Relaxed structures from a DFT study of a regular O atom near the interface of amorphous HfO2 on amorphous In2O3

They can include metastable forms and reference structures, such as a clean host or a free molecule. Learned potentials proposed many of the starting structures, and made any amorphous part.

A reaction's end (HHf40In52O158, charge +1), relaxed in r2SCAN:
251
Lattice="11 0 0 0 11 0 0 0 26.2338" pbc="T T T"
O 10.877 9.491 0.01
Hf 7.707 8.141 0.228
Hf 5.534 5.506 0.321
O 9.516 7.155 0.277
O 5.83 9.476 0.25
O 10.977 4.569 0.4
O 3.849 6.474 0.529
In 9.828 0.234 0.63
O 1.06 0.837 0.555
In 1.776 5.706 0.63
O 7.73 0.862 0.734
O 2.712 3.687 0.985
O 2.787 9.692 1.112
In 5.725 0.352 1.385
In 0.756 2.906 1.398
In 4.31 8.306 1.429
O 3.778 1.283 1.588
O 6.46 7.206 1.639
O 8.655 9.34 1.675
O 9.895 1.989 1.885
In 10.711 8.344 1.911
In 7.925 2.881 2.035
O 5.565 4.621 2.092
O 1.504 7.284 2.095
In 2.119 0.163 2.452
O 6.1 2.028 2.627
In 4.186 3.079 2.692
O 1.011 4.779 2.876
O 8.25 4.754 2.981
O 0.188 10.208 3.062
O 5.609 10.178 3.22
O 1.363 1.968 3.277
In 7.47 9.195 3.342
In 6.492 5.944 3.443
O 4.244 7.513 3.404
In 10.141 5.346 3.594
In 2.354 6.462 3.798
O 10.038 7.468 3.751
In 10.279 1.442 3.913
O 8.242 2.027 4.09
O 3.498 4.52 4.167
O 7.158 7.579 4.495
O 2.667 10.575 4.498
In 6.333 0.966 4.564
O 4.346 2.005 4.644
In 1.576 3.617 4.645
O 10.432 3.438 4.761
In 4.22 9.06 4.853
O 7.887 10.456 4.933
In 0.779 9.599 5.031
O 2.228 8.066 5.29
O 6.411 5.009 5.405
In 8.29 3.589 5.525
O 9.217 5.497 5.65
O 1.285 5.599 5.557
In 8.955 7.528 5.647
O 10.704 0.483 5.691
In 4.79 3.72 5.812
In 3.196 0.878 6.132
O 6.687 2.387 6.228
O 5.085 10.687 6.164
O 1.832 2.568 6.431
O 10.357 8.907 6.471
O 4.609 7.912 6.635
In 8.982 10.561 6.662
In 10.763 4.949 6.973
In 2.624 6.743 6.992
In 6.017 6.341 7.134
O 4.173 5.199 7.236
O 7.575 7.898 7.174
O 9.644 3.126 7.437
In 0.324 1.601 7.523
O 4.207 2.336 7.465
O 1.877 10.906 7.611
In 6 1.372 7.89
In 5.714 9.336 7.865
O 1.553 5.025 8.13
O 7.398 10.764 8.081
O 10.059 6.447 8.277
O 10.114 0.124 8.392
In 2.96 3.618 8.526
O 7.285 5.147 8.588
O 1.681 7.709 8.566
In 0.381 9.306 8.563
O 4.706 10.954 9.026
In 8.262 7.181 9.071
O 5.944 7.651 9.098
In 8.717 3.523 9.346
O 1.498 2.175 9.359
In 2.662 0.359 9.604
O 6.634 2.375 9.619
In 0.675 6.091 9.679
O 9.568 8.866 9.674
In 8.625 10.818 9.984
O 10.435 4.407 10.063
O 4.046 4.166 10.174
In 6.038 4.469 10.16
O 1.341 9.998 10.438
O 9.341 1.823 10.63
In 5.578 0.824 10.881
O 6.68 10.012 10.865
In 0.364 2.877 11.089
In 5.669 8.013 11.144
O 7.92 7.323 11.171
O 3.568 7.441 11.222
O 7.824 4.264 11.314
O 3.597 1.137 11.351
O 0.466 7.16 11.433
O 1.68 4.716 11.555
O 5.73 5.904 11.697
In 9.695 8.283 11.787
In 2.003 8.612 11.84
In 3.66 5.418 11.911
O 9.055 10.302 12.044
In 8.295 2.586 12.429
O 6.735 1.2 12.52
O 0.955 1.583 12.748
In 7.651 5.886 12.719
O 10.239 3.675 12.905
In 0.195 5.518 12.895
In 3.04 2.247 13.046
O 4.468 3.711 13.137
O 5.83 8.667 13.181
In 7.207 10.247 13.188
O 0.212 9.045 13.293
In 10.503 10.995 13.327
O 9.494 6.801 13.388
O 3.121 9.088 13.539
O 9.279 1.564 14.028
O 3.951 6.13 14.082
O 7.247 3.482 14.193
O 1.647 3.886 14.218
O 3.649 1.014 14.611
Hf 0.126 2.663 14.606
O 6.684 6.02 14.559
O 8.744 9.295 14.649
O 0.768 6.388 14.734
Hf 4.529 8.116 14.691
Hf 5.454 4.279 14.804
In 2.24 10.425 14.832
O 6.901 0.341 15.14
Hf 10.432 8.019 15.102
O 0.513 0.561 15.16
Hf 2.496 5.508 15.365
Hf 7.953 2.18 15.625
O 9.703 3.635 15.7
O 1.205 8.799 15.713
O 6.187 8.444 15.824
O 3.611 3.885 15.961
O 3.873 9.738 16.065
Hf 4.957 0.589 16.159
O 5.902 2.59 16.239
O 9.192 6.518 16.247
O 3.338 7.145 16.319
Hf 7.126 6.841 16.436
Hf 8.085 10.046 16.468
O 9.154 0.804 16.592
O 0.926 2.488 16.624
O 5.712 5.339 16.699
O 10.035 9.308 16.869
H 0.851 4.646 17.231
Hf 9.316 4.753 17.308
O 1.715 5.072 17.318
Hf 0.112 0.772 17.391
Hf 2.267 8.488 17.38
O 8.021 3.203 17.498
O 6.261 10.716 17.477
O 3.67 1.147 17.604
Hf 2.677 3.001 17.641
O 7.82 8.36 17.762
O 1.523 10.397 17.855
Hf 6.244 3.983 18.018
O 0.665 7.468 18.172
O 7.624 5.62 18.261
O 4.44 3.384 18.58
O 10.664 4.487 18.702
Hf 9.903 8.617 18.804
O 8.502 10.365 18.806
O 1.524 1.64 18.956
O 10.1 1.565 19.022
Hf 6.581 9.663 19.117
O 3.168 9.023 19.192
Hf 2.926 0.108 19.391
O 5.834 7.832 19.379
Hf 1.203 5.87 19.476
O 2.147 3.893 19.577
O 3.141 6.288 19.557
O 9.073 7.176 19.9
O 4.965 10.692 19.913
Hf 0.27 2.918 20.115
O 6.128 4.468 20.095
Hf 7.14 6.4 20.234
O 10.514 9.879 20.244
Hf 8.954 0.591 20.416
Hf 4.101 3.64 20.544
Hf 4.034 7.673 20.529
O 7.213 1.783 20.586
O 0.524 7.402 20.714
O 3.672 1.677 20.783
O 7.201 10.223 21.045
O 0.286 4.891 21.165
O 1.944 10.726 21.206
O 9.606 2.471 21.322
O 8.437 5.116 21.286
Hf 5.64 0.749 21.539
O 5.482 6.652 21.526
Hf 7.451 3.473 21.829
Hf 0.847 9.099 21.76
Hf 9.883 6.525 21.867
O 1.111 2.458 21.965
O 3.196 4.714 21.965
O 7.81 7.574 21.991
O 5.376 2.829 22.148
O 2.787 8.045 22.065
O 9.333 0.105 22.358
O 10.009 8.515 22.656
O 4.262 10.906 22.725
Hf 2.491 1.056 22.815
Hf 8.048 9.549 22.886
Hf 1.323 4.429 23.031
O 6.464 4.769 23.189
O 0.62 6.418 23.23
Hf 10.237 1.763 23.273
Hf 6.513 6.786 23.403
O 6.789 0.302 23.497
O 8.219 2.748 23.496
Hf 4.441 4.396 23.619
O 6.161 8.817 23.627
O 0.823 0.569 23.79
O 2.991 2.817 23.807
O 1.156 9.01 23.839
O 9.172 6.269 23.901
O 10.756 3.63 23.996
O 4.585 6.424 24.002
Hf 2.631 7.295 24.036
O 2.515 5.215 24.489
Hf 5.035 10.288 24.538
Hf 10.468 7.858 24.707
O 8.57 9 24.803
O 3.144 0.429 24.858
O 3.526 8.908 24.922
O 9.369 1.091 25.004
Hf 7.444 1.754 25.099
In 9.397 4.728 25.319
O 6.897 6.542 25.437
O 4.979 3.882 25.507
O 5.492 1.123 25.568
O 1.27 7.339 25.616
Hf 1.786 10.094 25.562
In 3.547 2.242 25.874
O 7.852 3.564 26.166

A reaction's end (HHf40In52O158, charge +1), relaxed in r2SCAN:
251
Lattice="11 0 0 0 11 0 0 0 26.2338" pbc="T T T"
O 10.872 9.491 0.008
Hf 7.711 8.138 0.215
Hf 5.575 5.478 0.329
O 9.518 7.145 0.262
O 5.828 9.464 0.255
O 10.98 4.581 0.417
O 3.887 6.449 0.527
In 9.826 0.235 0.628
O 1.059 0.832 0.565
In 1.801 5.701 0.579
O 7.722 0.875 0.742
O 2.715 3.683 0.99
O 2.786 9.677 1.111
In 5.722 0.341 1.389
In 0.759 2.911 1.408
In 4.307 8.29 1.411
O 3.777 1.274 1.591
O 6.504 7.178 1.639
O 8.664 9.344 1.66
O 9.902 1.99 1.882
In 10.725 8.329 1.893
In 7.922 2.86 2.04
O 5.576 4.604 2.106
O 1.516 7.255 2.08
In 2.121 0.152 2.447
O 6.094 2.016 2.638
In 4.184 3.068 2.697
O 1.012 4.761 2.897
O 8.229 4.694 3.096
O 0.199 10.187 3.066
O 5.625 10.158 3.221
O 1.37 1.956 3.285
In 7.491 9.175 3.329
O 4.269 7.484 3.391
In 6.459 5.952 3.457
In 10.147 5.34 3.602
O 10.019 7.458 3.73
In 2.363 6.436 3.786
In 10.291 1.421 3.907
O 8.252 1.967 4.076
O 3.5 4.509 4.175
O 7.151 7.579 4.505
O 2.688 10.55 4.49
In 6.341 0.938 4.558
O 4.347 1.994 4.645
In 1.571 3.604 4.657
O 10.424 3.419 4.762
In 4.246 9.036 4.844
O 7.897 10.416 4.939
In 0.802 9.582 5.029
O 2.25 8.04 5.279
In 8.277 3.604 5.438
O 6.397 5.015 5.415
O 1.281 5.587 5.568
In 8.953 7.525 5.643
O 10.726 0.467 5.688
O 9.228 5.496 5.669
In 4.793 3.705 5.815
In 3.21 0.862 6.117
O 6.698 2.394 6.199
O 5.111 10.677 6.151
O 1.848 2.553 6.435
O 10.375 8.887 6.465
O 4.625 7.896 6.637
In 9.005 10.553 6.65
In 10.761 4.937 6.994
In 2.63 6.724 6.989
In 6.026 6.322 7.149
O 7.587 7.886 7.19
O 4.179 5.179 7.253
O 9.672 3.102 7.445
In 0.334 1.589 7.518
O 4.22 2.314 7.47
O 1.889 10.877 7.585
In 6.024 1.352 7.848
In 5.755 9.306 7.856
O 1.565 5.013 8.139
O 7.426 10.754 8.072
O 10.087 6.463 8.29
O 10.139 0.094 8.39
In 2.979 3.608 8.53
O 7.295 5.135 8.592
O 1.713 7.703 8.581
In 0.378 9.271 8.554
O 4.734 10.916 8.984
In 8.276 7.158 9.088
O 5.961 7.624 9.115
In 8.721 3.497 9.329
O 1.524 2.15 9.356
In 2.685 0.319 9.549
O 6.657 2.353 9.587
In 0.701 6.088 9.69
O 9.586 8.842 9.703
O 10.437 4.409 10.042
In 8.652 10.791 9.98
O 4.055 4.126 10.202
In 6.041 4.457 10.16
O 1.34 10.001 10.435
O 9.367 1.795 10.629
In 5.63 0.771 10.815
O 6.723 9.973 10.845
In 0.376 2.882 11.057
O 7.938 7.289 11.198
O 3.596 7.421 11.245
In 5.704 7.981 11.169
O 3.645 1.022 11.301
O 7.834 4.241 11.283
O 1.693 4.722 11.52
O 0.497 7.166 11.461
O 5.746 5.868 11.734
In 9.698 8.271 11.817
In 2.037 8.622 11.814
In 3.668 5.406 11.948
O 9.047 10.303 12.064
In 8.289 2.568 12.404
O 6.714 1.195 12.497
O 1.022 1.648 12.742
In 7.689 5.828 12.737
In 3.135 2.141 12.95
O 10.226 3.667 12.856
In 0.221 5.492 12.862
O 4.417 3.697 13.137
In 10.544 0.059 13.241
O 5.805 8.695 13.187
In 7.188 10.264 13.215
O 0.156 9.064 13.322
O 9.535 6.759 13.404
O 3.076 9.086 13.549
O 9.282 1.591 14.015
O 7.217 3.52 14.14
O 3.957 6.106 14.156
O 1.474 4.122 14.274
O 3.644 1.019 14.599
Hf 0.117 2.692 14.607
O 6.721 6.04 14.569
Hf 4.502 8.122 14.709
O 8.657 9.307 14.695
Hf 5.42 4.333 14.789
In 2.225 10.447 14.846
O 0.585 6.381 14.97
O 0.485 0.561 15.109
O 6.881 0.396 15.151
Hf 10.359 8.193 15.155
H 10.903 5.751 15.262
Hf 7.929 2.24 15.597
Hf 2.498 5.475 15.567
O 9.701 3.717 15.662
O 1.187 8.813 15.7
O 3.583 3.855 15.929
O 6.131 8.441 15.852
O 3.849 9.779 16.071
Hf 4.909 0.645 16.196
O 5.888 2.645 16.223
O 9.222 6.561 16.278
O 3.329 7.21 16.333
Hf 7.128 6.866 16.438
Hf 8.04 10.134 16.505
O 9.123 0.878 16.585
O 0.893 2.455 16.59
O 5.676 5.38 16.685
O 10.035 9.439 16.885
Hf 9.346 4.767 17.338
Hf 0.072 0.782 17.398
O 1.748 5.067 17.391
Hf 2.246 8.526 17.398
O 8.009 3.25 17.465
O 6.224 10.744 17.487
O 3.654 1.192 17.632
Hf 2.545 3.118 17.686
O 7.83 8.399 17.741
O 1.517 10.434 17.839
Hf 6.21 4.015 17.996
O 0.633 7.505 18.141
O 7.611 5.643 18.244
O 4.379 3.468 18.554
O 10.596 4.463 18.795
Hf 9.89 8.63 18.806
O 8.462 10.402 18.804
O 1.482 1.681 18.949
O 10.071 1.566 19.039
Hf 6.553 9.68 19.129
O 3.147 9.053 19.196
Hf 2.913 0.155 19.378
Hf 1.196 5.838 19.389
O 5.826 7.842 19.36
O 3.131 6.29 19.572
O 2.115 3.896 19.652
O 9.042 7.2 19.891
O 4.947 10.707 19.92
Hf 0.224 2.933 20.148
O 6.121 4.47 20.082
Hf 7.126 6.405 20.23
O 10.487 9.893 20.234
Hf 8.928 0.601 20.428
Hf 4.089 3.666 20.536
Hf 4.018 7.685 20.514
O 7.193 1.792 20.591
O 0.501 7.41 20.664
O 3.662 1.7 20.775
O 7.184 10.23 21.051
O 0.276 4.905 21.192
O 1.915 10.752 21.203
O 9.568 2.485 21.344
O 8.426 5.126 21.275
Hf 5.619 0.769 21.546
O 5.468 6.665 21.509
Hf 0.84 9.095 21.732
Hf 7.445 3.483 21.831
Hf 9.891 6.524 21.844
O 1.08 2.461 21.995
O 3.191 4.719 21.983
O 7.796 7.581 21.992
O 2.776 8.065 22.046
O 5.365 2.843 22.151
O 9.323 0.114 22.368
O 10.006 8.518 22.636
O 4.245 10.917 22.728
Hf 2.463 1.057 22.826
Hf 8.044 9.551 22.883
Hf 1.313 4.438 23.031
O 6.453 4.782 23.184
O 0.639 6.448 23.22
Hf 10.224 1.776 23.29
Hf 6.485 6.8 23.388
O 6.776 0.318 23.503
O 8.203 2.771 23.514
Hf 4.435 4.395 23.621
O 6.156 8.83 23.631
O 0.807 0.587 23.823
O 2.986 2.817 23.814
O 1.151 9.029 23.818
O 9.2 6.272 23.891
O 10.75 3.644 24.013
O 4.561 6.431 23.972
Hf 2.622 7.305 24.011
O 2.499 5.222 24.511
Hf 5.025 10.297 24.535
Hf 10.47 7.863 24.685
O 8.577 9.004 24.795
O 3.135 0.426 24.864
O 3.523 8.907 24.912
O 9.35 1.107 25.017
Hf 7.427 1.768 25.105
In 9.398 4.748 25.332
O 6.892 6.549 25.418
O 4.985 3.874 25.508
O 5.483 1.12 25.579
O 1.278 7.37 25.61
Hf 1.78 10.084 25.558
In 3.54 2.238 25.876
O 7.835 3.597 26.19

A reaction's end (HHf40In52O158, charge +1), relaxed in HSE06:
251
Lattice="11 0 0 0 11 0 0 0 26.2338" pbc="T T T"
O 10.868 9.492 0.025
Hf 5.527 5.523 0.348
O 9.509 7.172 0.315
Hf 7.703 8.119 0.257
O 5.783 9.463 0.285
O 10.987 4.532 0.394
O 3.831 6.469 0.535
In 9.823 0.23 0.64
O 1.04 0.848 0.565
In 1.762 5.682 0.639
O 7.733 0.835 0.732
O 2.707 3.671 0.992
O 2.744 9.714 1.106
In 5.726 0.352 1.397
In 0.754 2.89 1.409
In 4.235 8.314 1.397
O 3.782 1.29 1.607
O 6.46 7.15 1.628
O 8.631 9.328 1.708
O 9.891 1.962 1.915
In 10.708 8.337 1.925
In 7.94 2.872 2.035
O 5.57 4.624 2.115
O 1.488 7.254 2.089
In 2.104 0.17 2.456
O 6.121 2.031 2.621
In 4.203 3.086 2.696
O 1.002 4.763 2.881
O 8.299 4.758 2.916
O 0.209 10.173 3.068
O 1.346 1.967 3.286
O 5.629 10.236 3.257
In 6.586 5.919 3.427
O 4.181 7.612 3.378
In 7.459 9.242 3.374
In 10.153 5.335 3.602
In 2.349 6.487 3.799
O 10.073 7.441 3.764
In 10.275 1.489 3.948
O 8.246 2.085 4.12
O 3.493 4.533 4.158
O 7.206 7.577 4.453
O 2.653 10.605 4.518
In 6.338 1.005 4.573
In 1.591 3.628 4.638
O 4.366 2.044 4.651
O 10.454 3.457 4.803
In 4.193 9.098 4.858
In 0.773 9.613 5.032
O 7.882 10.501 4.95
O 2.216 8.082 5.299
O 6.42 5.026 5.404
In 8.297 3.593 5.588
O 9.218 5.493 5.646
O 1.306 5.607 5.557
In 8.973 7.522 5.635
O 10.691 0.493 5.694
In 4.791 3.76 5.806
In 3.2 0.911 6.135
O 6.687 2.405 6.248
O 5.062 10.717 6.175
O 1.822 2.567 6.416
O 10.345 8.924 6.456
O 4.616 7.952 6.626
In 8.981 10.565 6.669
In 10.778 4.955 6.954
In 2.62 6.765 6.985
In 6.014 6.375 7.129
O 4.175 5.246 7.212
O 7.588 7.875 7.152
In 0.331 1.608 7.525
O 4.206 2.385 7.458
O 9.654 3.151 7.463
O 1.882 10.942 7.63
In 5.99 1.401 7.899
In 5.696 9.376 7.864
O 1.549 5.034 8.132
O 7.392 10.784 8.073
O 10.044 6.419 8.272
O 10.115 0.136 8.388
In 2.961 3.645 8.532
O 1.648 7.717 8.537
O 7.279 5.161 8.605
In 0.396 9.341 8.572
O 4.703 10.989 9.025
In 8.266 7.198 9.052
O 5.956 7.702 9.082
O 1.504 2.2 9.363
In 8.732 3.559 9.369
In 2.671 0.394 9.616
O 6.616 2.386 9.629
In 0.653 6.11 9.658
O 9.58 8.879 9.661
In 8.623 10.825 9.982
O 4.054 4.219 10.15
O 10.438 4.431 10.101
In 6.045 4.473 10.166
O 1.383 10.002 10.427
O 9.333 1.839 10.622
O 6.686 10.028 10.845
In 5.591 0.832 10.885
In 0.379 2.9 11.095
O 7.935 7.332 11.147
In 5.675 8.029 11.129
O 3.581 7.458 11.223
O 3.619 1.171 11.349
O 7.817 4.263 11.335
O 0.473 7.173 11.415
O 1.69 4.735 11.567
O 5.736 5.927 11.676
In 9.702 8.289 11.769
In 2.011 8.614 11.83
In 3.667 5.436 11.899
O 9.063 10.299 12.036
In 8.301 2.582 12.432
O 6.761 1.182 12.51
O 0.969 1.587 12.729
In 7.645 5.912 12.697
O 10.254 3.678 12.9
In 0.192 5.526 12.875
In 3.063 2.253 13.057
O 4.474 3.728 13.12
O 5.829 8.685 13.163
In 7.217 10.244 13.186
In 10.52 0 13.306
O 0.202 9.05 13.276
O 9.498 6.802 13.357
O 3.111 9.111 13.522
O 9.298 1.553 14.013
O 3.917 6.145 14.07
O 7.234 3.422 14.196
O 1.663 3.874 14.198
O 6.699 5.971 14.543
O 3.662 1.016 14.612
Hf 0.138 2.66 14.584
O 8.733 9.275 14.644
O 0.75 6.356 14.74
Hf 4.516 8.126 14.681
Hf 5.464 4.248 14.804
In 2.251 10.432 14.828
O 6.909 0.328 15.147
O 0.533 0.568 15.142
Hf 10.426 8.013 15.084
Hf 2.49 5.481 15.337
Hf 7.976 2.166 15.628
O 9.7 3.605 15.671
O 1.197 8.806 15.691
O 6.179 8.396 15.804
O 3.618 3.856 15.914
O 3.875 9.748 16.051
Hf 4.967 0.592 16.168
O 9.197 6.491 16.229
O 5.928 2.573 16.269
O 3.337 7.169 16.292
Hf 7.138 6.81 16.426
Hf 8.089 10.025 16.463
O 9.174 0.774 16.586
O 0.933 2.51 16.608
O 5.729 5.313 16.695
O 10.018 9.248 16.86
Hf 9.387 4.733 17.281
Hf 0.125 0.795 17.38
O 2.055 5.181 17.443
Hf 2.244 8.499 17.362
O 8.063 3.202 17.487
O 6.262 10.689 17.473
O 3.691 1.158 17.622
Hf 2.656 3.003 17.646
H 2.89 5.59 17.743
O 7.804 8.34 17.755
O 1.519 10.406 17.84
Hf 6.279 3.966 18.017
O 0.662 7.459 18.175
O 7.655 5.595 18.251
O 4.427 3.456 18.562
O 10.723 4.487 18.69
Hf 9.892 8.6 18.808
O 8.505 10.34 18.805
O 1.532 1.643 18.935
O 10.114 1.546 19.023
Hf 6.583 9.643 19.115
O 3.165 9.022 19.167
Hf 2.932 0.102 19.389
O 5.834 7.818 19.386
Hf 1.169 5.854 19.492
O 2.149 3.875 19.614
O 3.127 6.3 19.565
O 9.05 7.179 19.917
O 4.968 10.655 19.932
Hf 0.272 2.911 20.115
O 6.147 4.444 20.095
Hf 7.142 6.38 20.24
O 10.51 9.865 20.247
Hf 8.966 0.566 20.42
Hf 4.106 3.626 20.54
Hf 4.026 7.686 20.526
O 7.221 1.766 20.604
O 0.49 7.394 20.714
O 3.69 1.66 20.766
O 7.213 10.207 21.045
O 0.269 4.872 21.173
O 1.943 10.717 21.205
O 9.624 2.432 21.323
O 8.434 5.103 21.299
Hf 5.653 0.729 21.545
O 5.468 6.65 21.512
Hf 7.436 3.466 21.841
Hf 0.835 9.088 21.768
Hf 9.877 6.513 21.891
O 1.121 2.444 21.965
O 3.203 4.689 21.966
O 7.803 7.543 22.027
O 5.378 2.813 22.147
O 2.768 8.053 22.055
O 9.335 0.078 22.364
O 10 8.493 22.673
O 4.263 10.915 22.738
Hf 2.499 1.054 22.813
Hf 8.042 9.531 22.899
Hf 1.331 4.412 23.022
O 6.444 4.771 23.183
O 0.657 6.41 23.196
Hf 10.24 1.738 23.271
Hf 6.454 6.794 23.403
O 6.786 0.288 23.503
O 8.223 2.731 23.498
Hf 4.427 4.387 23.632
O 6.139 8.824 23.622
O 0.837 0.551 23.79
O 2.998 2.806 23.814
O 9.241 6.233 23.944
O 1.131 8.993 23.854
O 10.771 3.599 23.988
O 4.544 6.426 23.984
Hf 2.592 7.284 24.034
O 2.511 5.197 24.481
Hf 5.015 10.282 24.552
Hf 10.452 7.847 24.733
O 8.548 8.97 24.814
O 3.147 0.443 24.872
O 3.489 8.915 24.923
O 9.376 1.07 25.006
Hf 7.453 1.727 25.103
In 9.424 4.662 25.307
O 6.868 6.549 25.425
O 4.981 3.891 25.521
Hf 1.761 10.124 25.548
O 5.497 1.11 25.582
O 1.241 7.288 25.615
In 3.565 2.246 25.888
O 7.887 3.524 26.167
